Relaxed structures: amorphous Ge38In19Te43

A learned potential made each cell by melting and quenching, and DFT then relaxed it at 0 K.

A cell of the glass, with its volume free (Ge37In18Te42), relaxed in r2SCAN+rVV10:
97
Lattice="14.3069 0 0 0 14.3069 0 0 0 14.3069" pbc="T T T"
Te 12.631 4.938 0.138
Te 8.401 4.11 0.296
In 0.316 8.547 0.311
Te 12.835 0.63 0.383
Ge 0.3 2.931 0.41
In 4.19 3.031 0.574
Te 2.238 5.355 0.602
In 8.869 1.175 0.738
Te 10.082 8.177 0.71
Te 2.637 10.21 0.863
In 6.379 12.583 0.943
Te 5.846 6.972 1.024
Ge 7.476 9.02 0.961
Te 9.567 12.065 0.952
Te 6.208 1.326 1.833
Ge 12.115 12.34 2.079
Ge 11.099 1.874 2.156
In 9.604 5.801 2.27
In 3.759 12.909 2.642
Ge 9.049 10.045 2.666
Ge 13.339 8.411 2.78
In 3.78 8.554 2.855
Te 0.129 2.774 3.147
Ge 1.442 5.206 3.418
Te 4.054 4.242 3.556
Te 12.262 6.093 3.68
Ge 2.474 1.421 3.821
Te 5.662 10.557 3.779
Te 10.907 14.073 3.902
Te 11.956 10.288 4.086
In 7.598 6.074 4.281
Ge 4.886 6.619 4.431
Te 1.093 8.383 4.486
Ge 7.851 14.215 4.579
Te 1.201 13.394 4.828
Te 10.537 3.425 5.142
Te 5.115 0.214 5.177
Te 9.208 8.058 5.7
In 12.987 0.326 5.788
Ge 14.141 10.43 5.798
Te 7.004 3.593 5.92
Ge 2.736 2.639 6.132
Ge 8.857 1.678 6.207
Ge 13.006 2.974 6.164
Ge 11.363 6.615 6.212
Te 8.235 11.963 6.191
Ge 5.877 10.543 6.417
Te 1.324 4.941 6.453
Ge 3.527 6.444 6.575
Ge 4.679 12.689 6.958
Ge 2.235 13.215 7.318
Ge 4.933 2.858 7.404
Te 12.941 8.592 7.494
Te 2.857 8.801 7.55
Te 12.006 12.485 7.608
In 6.861 7.919 7.693
Te 1.698 1.32 8.182
Ge 9.692 1.675 8.566
Te 4.804 5.284 8.597
In 11.165 5.342 8.618
Te 12.148 2.66 8.773
In 0.294 12.172 8.818
Ge 8.16 12.355 8.819
Te 8.382 5.441 8.955
Ge 0.877 7.683 9.025
Ge 5.848 13.398 9.005
Ge 10.232 13.684 9.231
Ge 5.97 1.542 9.304
Te 8.871 9.802 9.327
In 5.045 9.349 9.779
In 11.978 9.862 10.13
Te 0.694 9.95 10.521
In 8.15 2.557 10.575
Te 0.711 4.086 10.949
Te 4.271 12.423 10.894
In 3.218 5.264 11.01
Te 11.772 6.876 10.997
Te 14.148 13.982 11.149
Ge 4.567 1.516 11.311
In 1.932 1.579 11.428
Ge 8.993 6.506 11.377
Ge 10.652 13.544 11.666
Ge 11.999 3.93 11.976
Te 3.381 7.884 11.976
Ge 9.149 9.136 12.039
Ge 12.066 1.232 12.217
Ge 9.466 4.188 12.236
Te 5.385 3.888 12.319
Te 8.172 0.038 12.37
Ge 10.945 11.093 12.398
Ge 5.991 7.312 12.591
Te 6.747 10.032 12.881
In 1.553 12.082 12.953
Ge 0.357 6.246 13.131
Ge 4.962 14.035 13.069
Te 13.147 10.99 13.881
Te 2.51 0.682 14.282

A cell of the glass, with its volume free (Ge39In20Te44), relaxed in r2SCAN+rVV10:
103
Lattice="14.6387 0 0 0 14.6387 0 0 0 14.6387" pbc="T T T"
Te 7.789 6.953 0.013
Ge 1.163 1.003 0.106
Ge 11.868 6.968 0.226
In 2.55 9.337 0.301
Te 13.95 9.804 0.34
In 7.428 1.481 0.566
Te 0.553 4.704 0.582
Ge 11.281 9.435 0.645
Ge 10.792 14.464 0.605
Ge 0.63 13.327 0.691
In 3.478 2.074 0.953
Ge 13.996 2.379 1.055
Ge 4.566 12.29 1.334
Te 8.727 12.777 1.462
Ge 6.314 5.251 1.59
Ge 13.522 6.223 1.981
Te 4.097 6.931 2.011
Te 13.026 13.64 2.096
Te 9.185 3.523 2.231
Ge 2.162 12.168 2.288
Te 5.181 0.18 2.358
Ge 10.711 1.339 2.734
Ge 0.445 10.321 2.854
In 10.182 10.704 3.053
Ge 12.936 2.376 3.321
Te 2.166 3.139 3.281
Ge 0.143 7.85 3.4
Te 5.597 11.265 3.614
Ge 12.384 4.78 3.727
In 5.697 8.429 3.814
Ge 12.864 11.339 3.756
Te 8.605 8.138 4.113
Ge 3.569 5.237 4.259
Ge 3.825 1.199 4.539
Te 2.046 13.734 4.551
Te 12.565 8.524 4.728
In 9.68 5.166 4.819
Ge 9.656 0.841 4.987
Te 6.631 3.855 5.045
Ge 1.498 6.506 5.003
Te 9.169 12.91 5.323
In 13.727 0.949 5.578
Te 14.155 4.839 5.748
Ge 3.908 12.047 5.832
Te 1.806 10.143 5.876
Te 12.96 12.755 6.063
Ge 7.746 1.814 6.272
Te 4.863 7.724 6.435
Te 5.691 0.105 6.547
Ge 8.867 9.016 6.707
Te 11.257 1.878 6.796
Ge 10.869 10.723 7.05
Te 3.2 4.061 7.126
Ge 2.206 7.736 7.123
Te 6.715 10.644 7.093
In 12.904 7.092 7.239
In 6.055 5.261 7.437
Te 10.438 5.539 7.83
In 0.032 11.228 7.85
Ge 7.981 12.998 7.786
Te 0.947 0.873 8.002
Ge 8.189 6.951 7.995
In 4.418 1.944 8.49
Te 12.628 9.478 8.844
In 8.571 1.799 8.909
In 1.071 3.689 9.011
Te 3.732 12.529 9.02
Te 0.243 6.482 9.368
Te 9.764 11.585 9.358
Te 6.372 3.668 9.786
Te 12.913 3.292 9.874
In 7.102 10.09 9.876
Ge 1.325 12.168 10.001
Te 4.21 8.957 10.208
Ge 4.685 0.035 10.272
Ge 7.188 14.287 10.268
Te 12.448 13.608 10.391
Ge 0.329 14.388 10.35
In 11.156 5.574 10.637
Te 8.424 7.67 10.585
In 10.756 1.491 10.847
In 1.309 8.42 11.202
Ge 6.572 12.116 11.426
Te 2.151 3.455 11.691
Ge 4.196 11.236 11.869
Te 9.249 4.088 12.113
Ge 6.842 5.901 12.211
Ge 1.588 10.915 12.173
Ge 1.446 0.994 12.275
Te 12.976 6.978 12.434
In 13.979 4.189 12.52
Ge 4.969 7.728 12.477
Te 8.516 0.329 12.586
Te 3.787 14.457 12.712
Te 10.752 10.39 12.793
Ge 12.024 12.888 13.054
Te 2.568 6.814 13.227
In 8.392 12.067 13.365
Ge 14.365 11.967 13.472
Te 12.12 2.347 13.806
Te 5.376 9.908 14.028
Te 5.427 3.637 14.191
In 10.062 5.054 14.618

A cell of the glass, with its volume free (Ge37In18Te42), relaxed in r2SCAN+rVV10:
97
Lattice="14.3743 0 0 0 14.3743 0 0 0 14.3743" pbc="T T T"
Te 10.079 0.323 0.054
Ge 11.9 7.372 0.409
Ge 2.874 8.488 0.471
Te 13.749 13.422 0.798
Te 5.999 3.223 0.912
Ge 0.725 9.549 0.969
Ge 1.511 11.875 1.078
Ge 11.444 3.525 1.39
In 11.146 11.763 1.546
Ge 7.864 13.964 1.452
Te 13.347 5.457 1.55
Te 3.239 0.377 1.838
Te 6.624 7.166 1.892
In 1.821 2.778 2.037
Ge 2.772 5.22 2.205
Te 5.389 11.576 2.218
Te 9.475 5.066 2.364
Ge 8.123 11.531 2.364
In 4.563 8.935 2.505
Ge 6.774 1.502 2.735
Ge 5.24 5.078 2.687
Te 11.677 8.675 2.718
Ge 14.348 8.563 3.104
In 14.164 13.861 3.528
Te 10.259 0.145 3.699
Ge 1.567 6.725 3.846
Te 2.017 12.023 3.782
In 11.784 2.48 3.909
Ge 4.824 0.45 4.017
Te 0.241 2.126 4.38
Ge 8.047 2.915 4.396
Ge 10.863 6.266 4.512
Te 12.388 11.991 4.701
Ge 0.135 10.403 4.765
Te 3.794 2.788 4.985
Ge 5.994 4.359 4.965
Te 3.398 8.194 4.998
Te 8.036 11.927 5.164
Te 8.484 7.331 5.408
Te 0.527 5.465 5.928
Te 10.772 3.829 6.233
In 3.034 14.018 6.156
Ge 9.495 13.948 6.26
Te 7.285 1.219 6.388
Ge 11.942 9.548 6.472
Te 4.956 11.379 6.629
Ge 4.411 5.319 6.784
In 9.255 9.835 6.845
Ge 0.9 9.893 7.07
Te 12.624 0.762 7.382
Ge 0.414 7.483 7.625
Ge 6.642 9.648 7.903
In 8.213 6.172 8.014
In 8.102 3.36 8.15
Te 12.214 7.232 8.122
Ge 3.733 1.698 8.249
Ge 12.637 3.29 8.236
Ge 2.929 10.82 8.217
Te 13.189 11.045 8.391
Te 5.531 7.303 8.486
In 6.901 13.183 8.65
Te 5.279 3.742 9.015
In 10.479 13.332 9.203
Ge 2.119 12.9 9.346
In 0.167 0.356 9.375
Te 1.546 2.852 9.529
Ge 9.417 10.072 9.925
Te 1.635 6.964 10.032
Ge 12.045 9.147 10.042
Te 9.044 1.556 10.14
Te 4.335 14.098 10.146
Te 9.303 7.383 10.373
Te 6.674 10.585 10.389
In 2.871 9.533 10.567
Ge 11.533 2.391 10.718
Te 12.6 0.019 11.423
Ge 13.817 7.872 11.353
Te 1.047 11.602 11.442
Te 12.84 5.454 11.834
In 6.493 7.632 11.835
In 2.942 2.714 12.101
Ge 9.112 13.389 12.2
Ge 9.558 10.807 12.377
Te 4.16 5.286 12.474
Te 8.673 4.482 12.569
Te 12.146 10.959 12.931
Te 4.33 9.687 13.003
Ge 10.683 2.919 13.251
In 3.248 12.477 13.316
Te 6.676 13.238 13.424
In 4.457 0.809 13.528
Ge 0.315 5.053 13.648
Ge 13.532 8.834 13.635
Te 0.49 2.442 13.803
Te 8.248 9.19 14.012
In 9.416 6.588 14.219
Ge 2.541 6.143 14.285

A cell of the glass, with its volume free (Ge39In20Te44), relaxed in r2SCAN+rVV10:
103
Lattice="14.6404 0 0 0 14.6404 0 0 0 14.6404" pbc="T T T"
In 0.773 3.625 0.214
In 4.388 2.075 0.276
In 6.429 6.161 0.452
Te 3.251 5.092 0.575
In 12.849 10.02 0.822
Te 5.934 13.967 0.831
Te 13.195 5.038 1.123
In 9.285 13.527 1.052
Te 10.636 7.903 1.174
In 0.842 12.847 1.195
Ge 9.458 3.997 1.44
Ge 5.698 11.257 1.415
Te 6.883 3.228 1.689
Te 1.55 8.704 1.71
Te 10.653 1.718 1.758
Te 13.073 13.91 2.186
Te 8.129 10.764 2.259
Ge 2.093 11.093 2.731
Ge 11.634 11.725 2.813
Ge 3.366 1.434 2.881
Ge 13.695 1.937 3.07
Ge 4.702 13.971 3.197
Ge 4.405 11.446 3.521
In 3.137 6.495 3.6
Te 6.277 7.213 3.597
In 9.128 7.77 3.599
Te 9.915 4.911 3.881
Te 13.187 8.053 3.948
Ge 1.228 1.146 4.137
In 7.01 4.553 4.334
Te 0.47 4.832 4.314
Ge 9.922 1.567 4.377
Te 4.115 3.435 4.484
Ge 13.122 10.583 4.512
Te 10.107 13.405 4.546
Te 6.548 0.368 4.814
Ge 0.834 11.231 4.821
Ge 0.919 13.643 5.322
In 6.123 10.189 5.39
Te 12.417 2.141 5.454
Ge 7.692 12.73 5.641
Ge 1.729 3.015 5.742
Te 9.54 9.618 5.871
In 14.598 7.009 6.191
Te 2.667 7.794 6.558
In 13.368 14.362 6.624
Ge 11.962 10.51 6.667
Ge 1.977 10.31 6.835
Ge 5.295 1.712 6.917
Te 7.604 3.281 6.905
Te 10.753 5.91 6.964
Te 2.935 13.878 7.041
Ge 4.162 11.456 7.086
Ge 11.503 12.764 7.616
Te 6.73 7.157 7.729
In 8.894 13.56 7.922
Ge 9.367 7.916 7.989
Te 13.187 8.717 8.193
Ge 1.809 2.973 8.355
Te 0.06 5.099 8.714
Ge 0.389 10.757 8.795
Te 6.079 14.536 8.838
Te 9.978 1.466 8.949
Te 14.549 0.971 8.966
Ge 6.694 4.762 8.966
Ge 12.458 3.399 9.337
Ge 1.619 13.545 9.412
Ge 11.032 5.454 9.483
In 4.452 10.789 9.701
Te 8.232 11.245 9.664
In 3.936 4.509 9.753
Te 12.547 12.572 10.108
Ge 11 7.929 10.315
In 6.068 8.535 10.274
Ge 8.738 5.11 10.433
Te 1.887 9.146 10.38
Ge 7.358 1.656 10.592
In 3.738 0.089 10.692
In 10.733 10.528 10.875
In 10.787 14.571 11.145
In 0.75 6.334 11.354
Te 8.549 7.489 11.683
Ge 12.726 3.424 11.875
Te 5.025 6.324 11.905
Te 4.851 2.38 11.982
Te 0.741 3.437 12.015
Te 4.816 12.386 12.086
Ge 7.534 11.821 12.263
Ge 0.236 14.627 12.304
Te 12.944 7.506 12.415
Ge 2.141 11.013 12.427
Te 8.857 3.47 12.462
Te 8.262 14.426 12.478
Te 12.459 1.075 13.152
Ge 2.759 6.808 13.155
Te 14.341 12.041 13.343
Ge 11.925 5.229 13.498
Te 10.602 11.207 13.622
Ge 9.423 5.623 14.134
Ge 2.844 9.131 14.099
Te 5.462 9.265 14.343
Te 1.617 0.734 14.597
Ge 8.762 9.434 14.558

A cell of the glass, with its volume free (Ge37In18Te42), relaxed in r2SCAN+rVV10:
97
Lattice="14.3847 0 0 0 14.3847 0 0 0 14.3847" pbc="T T T"
In 9.583 8.715 0.001
In 13.422 12.674 0.218
Ge 3.842 1.158 0.3
Te 8.899 4.894 0.265
Ge 2.275 3.107 0.441
In 14.298 7.659 0.657
Ge 11.42 5.11 0.884
Te 6.364 7.956 0.852
Ge 12.419 2.816 0.971
Te 10.74 13.499 1.047
Ge 7.644 1.575 1.265
Ge 2.905 13.452 1.377
Te 12.04 8.936 1.943
Te 5.308 2.31 2.146
Ge 4.201 6.612 2.066
In 7.65 13.401 2.156
Te 5.035 12.216 2.375
Te 8.838 10.699 2.496
Ge 2.362 4.087 2.808
Te 0.123 5.713 2.863
Te 14.059 12.591 2.991
Ge 11.438 6.524 3.059
Ge 12.762 1.866 3.228
Ge 7.229 8.757 3.204
Te 3.327 8.976 3.223
Ge 1.679 14.272 3.433
In 8.671 2.556 3.513
Ge 11.731 13.93 3.646
Ge 0.819 2.25 3.708
Ge 8.875 6.95 3.662
Te 7.083 5.09 4.171
Te 11.12 3.513 4.507
In 1.16 7.737 4.603
Te 8.144 0.036 4.853
In 4.949 0.086 4.85
Ge 5.441 8.88 4.964
Te 13.715 9.803 5.315
In 10.096 11.79 5.342
Ge 4.926 6.346 5.419
Te 4.025 3.161 5.761
In 12.236 7.115 5.814
Ge 5.106 11.275 5.881
Ge 1.659 1.931 6.034
Te 1.754 13.701 6.046
Te 9.346 7.936 6.151
Ge 13.548 4.572 6.859
Te 1.935 6.315 6.886
Te 11.668 14.323 6.921
Te 7.486 11.245 7.215
In 11.428 2.834 7.583
Te 8.492 3.152 7.596
In 0.769 10.337 7.708
Ge 7.894 13.947 7.774
In 8.407 5.954 7.923
Te 3.655 10.087 7.967
Ge 5.121 3.523 8.237
Te 5.564 6.319 8.177
Te 11.116 10.355 8.221
Te 5.204 0.085 8.256
Te 0.493 2.637 8.299
Ge 0.504 7.776 8.578
Te 12.685 6.3 8.829
Ge 12.04 12.704 8.902
Ge 2.717 3.738 9.271
Te 0.129 12.312 9.636
In 4.737 12.058 9.703
In 9.173 9.865 10.266
Ge 5.543 1.632 10.528
Te 9.189 6.951 10.581
Te 8.426 14.098 10.617
In 8.096 3.014 10.706
Te 11.798 3.044 10.793
Te 1.809 7.654 10.826
In 13.15 9.481 10.83
Ge 6.825 10.961 10.944
Te 2.922 1.752 10.983
Ge 10.835 13.287 10.963
Ge 1.731 5.095 11.084
In 6.383 6.724 11.104
Te 5.123 9.099 11.801
Ge 13.926 4.204 11.995
Te 3.074 12.577 12.024
Ge 11.826 0.789 12.178
Te 10.846 11.021 12.364
Te 14.36 0.306 12.683
Te 5.663 4.531 12.673
In 5.321 14.361 12.702
Ge 3.064 4.789 13.147
Te 12.667 6.278 13.084
Te 7.222 12.161 13.33
Ge 8.535 2.481 13.489
Te 0.246 10.312 13.582
Ge 0.028 2.69 13.909
Ge 10.702 1.481 14.222
Te 2.728 7.231 14.217
Ge 5.337 10.415 14.378
Ge 2.75 11.176 14.365

A cell of the glass, with its volume free (Ge39In20Te44), relaxed in r2SCAN+rVV10:
103
Lattice="14.5748 0 0 0 14.5748 0 0 0 14.5748" pbc="T T T"
Te 8.709 14.366 0.094
Ge 8.147 4.038 0.361
Te 12.362 2.115 0.478
Te 2.509 7.211 0.726
Te 13.042 8.059 0.969
In 2.407 2.877 1.243
Te 6.529 5.922 1.43
Ge 8.607 7.629 1.616
Ge 10.467 0.942 1.813
In 12.219 5.078 1.773
In 7.593 12.017 1.898
In 11.205 9.932 2.213
Te 1.476 11.084 2.193
Te 12.7 12.379 2.276
Ge 5.018 9.147 2.419
Te 4.934 13.372 2.399
Ge 2.951 5.216 2.563
Te 1.166 0.767 2.67
Te 9.225 3.088 2.729
In 0.71 8.324 2.902
Te 7.39 9.506 3.44
Ge 3.8 11.128 3.445
Te 10.166 6.636 3.699
Ge 4.43 7.05 3.708
In 7.164 0.972 3.785
Ge 11.369 14.264 3.795
Te 0.608 5.288 3.936
In 13.375 2.575 4.066
Te 4.78 3.143 4.111
In 3.499 0.638 4.192
Te 9.075 12.982 4.22
Ge 10.479 9.182 4.702
Ge 0.567 12.511 4.957
Te 13.155 8.631 5.171
Te 2.58 8.255 5.281
In 8.311 5.664 5.624
Ge 5.737 6.307 5.707
Ge 2.948 11.668 5.815
Te 10.77 1.663 6.09
Ge 4.14 4.515 6.336
Ge 1.889 5.81 6.314
Ge 13.776 10.918 6.313
Te 0.752 2.437 6.59
Te 3.862 14.089 6.723
Ge 8.927 3.326 6.902
Te 6.92 1.591 7.022
In 0.836 14.188 7.112
Te 12.726 5.164 7.203
Te 11.315 11.606 7.333
Ge 8.833 13.974 7.272
Te 9.342 7.66 7.417
Te 7.553 11.386 7.398
In 4.768 10.526 7.454
Ge 5.28 7.905 7.563
Te 0.859 10.082 8.234
In 12.33 0.172 8.253
Ge 5.219 3.38 8.321
Ge 0.415 6.136 8.426
Ge 13.505 2.873 8.478
Ge 7.261 7.353 8.909
Te 3.708 6.486 9.184
In 11.072 6.232 9.331
Ge 0.945 12.569 9.307
Te 9.247 3.842 9.539
Ge 6.814 4.961 9.484
Te 9.674 0.113 9.827
Ge 14.382 8.221 9.892
Ge 11.602 11.158 9.934
Ge 0.369 4.242 10.109
In 7.511 11.01 10.226
Ge 4.155 2.15 10.292
Ge 11.925 8.686 10.323
Te 1.719 1.316 10.361
Te 4.679 10.738 10.366
Ge 13.566 12.454 10.814
In 3.042 13.188 10.813
Te 5.602 0.01 10.874
Ge 9.676 12.352 10.997
Te 8.02 8.342 11.196
Te 12.84 5.242 11.507
Te 13.003 0.376 11.551
In 4.838 7.903 11.773
Te 1.804 8.801 11.754
Ge 1.914 4.939 12.063
Te 6.357 5.107 12.094
Ge 4.131 3.694 12.218
In 7.892 2.175 12.515
In 10.854 3.163 12.59
In 11.989 8.858 12.98
Te 13.928 11.153 13.126
Ge 0.68 6.821 13.329
Ge 10.353 12.65 13.399
Te 2.58 13.408 13.62
Ge 5.201 14.019 13.79
Ge 14.288 0.486 13.94
Te 0.517 3.674 13.932
Te 6.385 11.318 13.921
Te 10.086 5.708 14.091
In 2.636 10.555 14.111
Te 9.747 10.192 14.257
Ge 12.633 13.157 14.322
Te 4.822 2.359 14.392
Ge 4.902 9.098 14.425
